Relaxed surfaces of TeY2Zn2 (R-3m)

Miller indices refer to the conventional cell with roughly a = 4.3 Å, c = 22.8 Å. A slab's termination, or an adsorbate's site, needn't be the most stable one. Unless it was free, the lattice is the bulk crystal's, which may come from another functional.

A (0001) slab (4 Te, 8 Y and 8 Zn atoms), relaxed in r2SCAN:
20
Lattice="4.2409 0 0 0 7.3454 0 0 0 30.8534" pbc="T T F"
Te 0 7.328 7.786
Y 2.12 1.108 9.617
Y 0 5.058 9.776
Zn 2.12 3.676 11.393
Zn 0 2.461 11.489
Zn 2.12 6.131 11.598
Zn 0 0.013 11.755
Y 2.12 1.21 13.458
Y 0 4.921 13.5
Te 0 2.46 15.397
Te 2.12 6.11 15.457
Y 0 0.015 17.395
Y 2.12 3.649 17.354
Zn 2.12 1.211 19.098
Zn 0 2.438 19.255
Zn 2.12 6.109 19.364
Zn 0 4.893 19.46
Y 2.12 3.512 21.077
Y 0 0.116 21.237
Te 2.12 1.242 23.068

A (0001) slab (2 Te, 4 Y and 4 Zn atoms), relaxed in r2SCAN with the first 5 atoms held:
10
Lattice="4.2409 0 0 -2.1204 3.6727 0 0 0 28.8849" pbc="T T F"
Y 0 0 11.49
Te 2.12 1.224 13.458
Y 0 2.448 15.427
Zn 0 0 17.274
Zn 2.12 1.224 17.42
Y 0 0 7.88
Zn 2.12 1.224 9.504
Zn 0 2.448 9.59
Y 0 2.448 19.511
Te 0 0 21.156

A (01-15) slab (6 Te, 12 Y and 12 Zn atoms), relaxed in r2SCAN:
30
Lattice="4.2409 0 0 2.1204 9.8968 0 0 0 30.6014" pbc="T T F"
Zn 4.241 3.109 7.75
Te 4.241 7.523 7.848
Y 2.12 5.264 8.077
Zn 2.12 2.183 8.44
Y 2.12 9.772 8.484
Zn 2.12 0.83 10.496
Y 4.241 3.045 10.752
Te 2.12 5.347 11.061
Y 4.241 7.642 11.138
Zn 2.12 9.829 11.405
Zn 2.12 8.45 13.4
Y 2.12 0.79 13.557
Te 4.241 3.083 13.884
Y 2.12 5.39 14.148
Zn 4.241 7.575 14.258
Zn 4.241 6.214 16.344
Y 2.12 8.399 16.454
Te 2.12 0.809 16.718
Y 4.241 3.102 17.044
Zn 2.12 5.339 17.202
Zn 2.12 3.96 19.196
Y 4.241 6.148 19.463
Te 2.12 8.442 19.541
Y 2.12 0.848 19.85
Zn 4.241 3.062 20.106
Y 2.12 4.017 22.117
Zn 4.241 1.709 22.161
Y 2.12 8.525 22.524
Te 4.241 6.266 22.753
Zn 2.12 0.783 22.851

A (01-18) slab (12 Te, 24 Y and 24 Zn atoms), relaxed in r2SCAN:
60
Lattice="8.4818 0 0 0 12.5059 0 0 0 29.0031" pbc="T T F"
Te 0 0.277 7.538
Y 2 2.263 8.577
Y 6.481 2.263 8.577
Zn 2.124 5.458 8.634
Zn 6.358 5.458 8.634
Zn 4.241 4.327 9.037
Zn 0 4.436 9.151
Y 4.241 7.428 9.425
Y 0 7.46 9.417
Te 2.142 9.637 9.766
Te 6.339 9.637 9.766
Y 0 11.801 10.528
Zn 4.241 2.358 10.56
Zn 0 2.564 10.82
Y 4.241 11.743 10.795
Zn 2.113 1.411 11.401
Zn 6.369 1.411 11.401
Y 2.101 4.611 11.478
Y 6.381 4.611 11.478
Te 0 6.801 12.346
Te 4.241 6.755 12.349
Y 2.131 9.001 12.965
Y 6.351 9.001 12.965
Zn 2.111 12.095 13.013
Zn 6.37 12.095 13.013
Y 4.241 1.716 13.645
Y 0 1.737 13.665
Zn 4.241 11.028 13.669
Zn 0 11.051 13.655
Te 2.139 3.877 14.502
Te 6.343 3.877 14.502
Y 0 6.017 15.338
Zn 0 9.21 15.348
Zn 4.241 9.232 15.334
Y 4.241 6.038 15.358
Zn 2.111 8.165 15.99
Zn 6.37 8.165 15.99
Y 2.131 11.259 16.038
Y 6.351 11.259 16.038
Te 0 0.953 16.657
Te 4.241 1 16.655
Y 2.101 3.143 17.525
Y 6.381 3.143 17.525
Zn 2.113 6.343 17.602
Zn 6.369 6.343 17.602
Zn 0 5.19 18.183
Y 4.241 8.517 18.208
Zn 4.241 5.396 18.443
Y 0 8.459 18.475
Te 2.142 10.623 19.237
Te 6.339 10.623 19.237
Y 0 0.294 19.587
Y 4.241 0.326 19.578
Zn 0 3.319 19.852
Zn 4.241 3.427 19.966
Zn 2.124 2.297 20.369
Zn 6.358 2.297 20.369
Y 2 5.491 20.426
Y 6.481 5.491 20.426
Te 0 7.477 21.465

A (01-12) slab (4 Te, 8 Y and 8 Zn atoms), relaxed in r2SCAN:
20
Lattice="4.2409 0 0 0 8.153 0 0 0 28.1888" pbc="T T F"
Zn 0 2.057 7.775
Te 0 5.797 8.596
Y 2.12 8.055 8.573
Y 2.12 3.678 9.493
Zn 0 1.538 10.136
Zn 2.12 1.015 11.217
Y 0 7.021 11.681
Te 2.12 4.837 12.34
Y 0 2.642 12.944
Zn 2.12 0.514 13.571
Zn 0 8.071 14.617
Y 2.12 5.944 15.245
Te 0 3.749 15.849
Y 2.12 1.564 16.508
Zn 0 7.57 16.972
Zn 2.12 7.048 18.053
Y 0 4.907 18.696
Y 0 0.53 19.615
Te 2.12 2.789 19.592
Zn 2.12 6.528 20.414
